Relaxed structures: Fm-3m MgS(100) on I41/amd In2S3(001)

4 cells of MgS(100) on 1 of In2S3(001), with [01-1] along [010]; the film is strained by +4.3% and +4.3% in the plane and −2.2% along its normal. The learned potential PET-MAD placed the film on the substrate, for up to three pairs of terminations. DFT then relaxed up to 6 Å on each side of the interface, with the rest of the substrate held and the rest of the film rigid, and the same atoms of each slab alone.

The interface (24 In, 28 Mg and 64 S atoms), relaxed in r2SCAN+rVV10:
116
Lattice="7.6427 0 0 0 7.6427 0 0 0 53.76" pbc="T T F"
S 2.119 3.824 6.988
S 5.523 3.818 6.991
S 5.576 0 7.427
S 2.061 7.64 7.426
In 3.82 5.731 7.55
In 3.817 1.911 7.553
In -0.001 3.821 8.319
In 1.831 0 9.965
In 5.814 0.002 9.965
S 0.002 1.899 9.971
S 7.642 5.744 9.969
S 3.823 1.803 10.077
S 3.821 5.841 10.076
In 3.821 3.821 11.456
S 1.841 0 12.524
S 5.802 0 12.524
In 0 1.763 12.657
In 0 5.88 12.657
S 1.741 3.821 12.8
S 5.902 3.821 12.8
S 0 2.08 15.278
S 0 5.562 15.278
In 2.058 3.821 15.421
In 5.584 3.821 15.421
S 3.821 1.98 15.553
S 3.821 5.662 15.553
In 0 0 16.622
S 1.961 0 18.13
S 5.682 0 18.13
In 3.821 1.911 18.1
S 1.961 3.821 18.07
S 5.682 3.821 18.07
In 3.821 5.732 18.1
In 0 3.821 19.578
S 3.821 1.841 20.646
S 3.821 5.802 20.646
In 2.058 0 20.779
In 5.584 0 20.779
S 0 1.741 20.922
S 0 5.902 20.922
S 1.741 0 23.4
S 5.902 0 23.4
In 0 2.058 23.543
In 0 5.584 23.543
S 1.841 3.821 23.675
S 5.802 3.821 23.675
In 3.821 0 24.762
S 0.001 1.968 26.197
S 3.822 1.996 26.248
In 1.892 3.821 26.211
In 5.752 3.821 26.211
S 3.822 5.647 26.248
S 0.001 5.675 26.197
In 0.001 0 27.736
S 2.003 3.821 28.796
S 5.641 3.821 28.795
In 3.822 1.987 28.91
In 3.822 5.656 28.909
S 2.09 0 29.013
S 5.554 0 29.012
Mg 1.773 0.004 31.544
Mg 5.867 0.004 31.544
S 0 1.926 31.53
S 3.823 1.949 31.483
Mg 1.785 3.825 31.513
Mg 5.856 3.825 31.513
S 0 5.724 31.53
S 3.822 5.69 31.483
Mg 0 1.925 34.04
Mg 0 5.725 34.04
S 1.94 0.002 34.053
S 5.704 0.002 34.053
Mg 3.821 1.922 34.072
S 1.934 3.824 34.057
S 5.71 3.824 34.057
Mg 3.821 5.727 34.072
Mg 1.911 0.003 36.597
Mg 5.732 0.003 36.597
S 0 1.913 36.597
S 3.822 1.913 36.597
Mg 1.911 3.824 36.597
Mg 5.732 3.824 36.597
S 0 5.735 36.597
S 3.822 5.735 36.597
S 1.911 0.003 39.131
S 5.732 0.003 39.131
Mg 0 1.913 39.131
Mg 3.822 1.913 39.131
S 1.911 3.824 39.131
S 5.732 3.824 39.131
Mg 0 5.735 39.131
Mg 3.822 5.735 39.131
Mg 1.911 0.003 41.665
Mg 5.732 0.003 41.665
S 0 1.913 41.665
S 3.822 1.913 41.665
Mg 1.911 3.824 41.665
Mg 5.732 3.824 41.665
S 0 5.735 41.665
S 3.822 5.735 41.665
Mg 0.005 1.916 44.241
Mg 3.826 1.916 44.241
S 1.909 3.82 44.175
S 5.731 3.82 44.175
Mg 0.005 5.737 44.241
Mg 3.826 5.737 44.241
S 1.909 7.641 44.175
S 5.731 7.641 44.175
Mg 1.91 0.005 46.631
Mg 5.731 0.005 46.631
Mg 1.91 3.827 46.631
Mg 5.731 3.827 46.631
S -0.001 1.91 46.804
S 3.821 1.91 46.804
S -0.001 5.731 46.804
S 3.821 5.731 46.804

The strained slab of Fm-3m MgS(100) alone (28 Mg and 28 S atoms), relaxed in r2SCAN+rVV10:
56
Lattice="7.6427 0 0 0 7.6427 0 0 0 28.8" pbc="T T F"
S 0.001 1.913 6.727
S 3.823 1.913 6.727
S 0.001 5.734 6.727
S 3.823 5.734 6.727
Mg 1.91 0.006 6.9
Mg 5.731 0.006 6.9
Mg 1.91 3.828 6.9
Mg 5.731 3.828 6.9
Mg 0.002 1.916 9.29
Mg 3.823 1.916 9.29
Mg 0.002 5.737 9.29
Mg 3.823 5.737 9.29
S 1.913 0.003 9.356
S 5.734 0.003 9.356
S 1.913 3.824 9.356
S 5.734 3.824 9.356
Mg 1.913 0.006 11.866
Mg 5.735 0.006 11.866
S 0.003 1.917 11.866
S 3.824 1.917 11.866
Mg 1.913 3.828 11.866
Mg 5.735 3.828 11.866
S 0.003 5.738 11.866
S 3.824 5.738 11.866
S 1.913 0.006 14.4
S 5.735 0.006 14.4
Mg 0.003 1.917 14.4
Mg 3.824 1.917 14.4
S 1.913 3.828 14.4
S 5.735 3.828 14.4
Mg 0.003 5.738 14.4
Mg 3.824 5.738 14.4
Mg 1.913 0.006 16.934
Mg 5.735 0.006 16.934
S 0.003 1.917 16.934
S 3.824 1.917 16.934
Mg 1.913 3.828 16.934
Mg 5.735 3.828 16.934
S 0.003 5.738 16.934
S 3.824 5.738 16.934
S 1.912 0.002 19.444
S 5.733 0.002 19.444
S 1.912 3.824 19.444
S 5.733 3.824 19.444
Mg 0.007 1.919 19.51
Mg 3.828 1.919 19.51
Mg 0.007 5.741 19.51
Mg 3.828 5.741 19.51
Mg 1.912 0.009 21.9
Mg 5.734 0.009 21.9
Mg 1.912 3.831 21.9
Mg 5.734 3.831 21.9
S 0.002 1.913 22.073
S 3.823 1.913 22.073
S 0.002 5.735 22.073
S 3.823 5.735 22.073
